Relaxed structures: Fm-3m SrSe(100) on Fm-3m CaTe(100)

1 cell of SrSe(100) on 1 of CaTe(100), with [01-1] along [011]; the film is strained by +1.7% and +1.7% in the plane and −0.3% along its normal. The learned potential PET-MAD placed the film on the substrate, for up to three pairs of terminations. DFT then relaxed up to 6 Å on each side of the interface, with the rest of the substrate held and the rest of the film rigid, and the same atoms of each slab alone.

The interface (6 Ca, 6 Se, 6 Sr and 6 Te atoms), relaxed in r2SCAN+rVV10:
24
Lattice="4.497 0 0 0 4.497 0 0 0 48" pbc="T T F"
Te 0.003 4.496 6.698
Ca 2.253 2.248 6.863
Ca 0.007 0.003 9.903
Te 2.251 2.25 9.955
Te 0 0 13.109
Ca 2.248 2.248 13.109
Ca 0 0 16.289
Te 2.248 2.248 16.289
Ca 2.251 2.248 19.434
Te 0.001 0.002 19.477
Te 2.252 2.248 22.582
Ca 0.004 4.496 22.7
Se 0.002 0 25.727
Sr 2.253 2.245 25.804
Se 2.252 2.246 28.874
Sr 0.002 4.489 28.859
Sr 2.254 2.241 31.964
Se 0.006 4.489 31.964
Se 2.254 2.241 35.08
Sr 0.006 4.489 35.08
Sr 2.26 2.246 38.202
Se 0.005 4.492 38.177
Sr 0.007 4.492 41.221
Se 2.254 2.244 41.302

The strained slab of Fm-3m SrSe(100) alone (6 Se and 6 Sr atoms), relaxed in r2SCAN+rVV10:
12
Lattice="4.497 0 0 0 4.497 0 0 0 28.8" pbc="T T F"
Se 0.006 4.493 6.621
Sr 2.256 2.243 6.702
Se 2.253 2.244 9.745
Sr 0.006 4.491 9.72
Sr 2.254 2.241 12.841
Se 0.006 4.489 12.841
Se 2.254 2.241 15.957
Sr 0.006 4.489 15.957
Sr 2.26 2.246 19.079
Se 0.005 4.492 19.054
Sr 0.007 4.492 22.098
Se 2.254 2.244 22.179
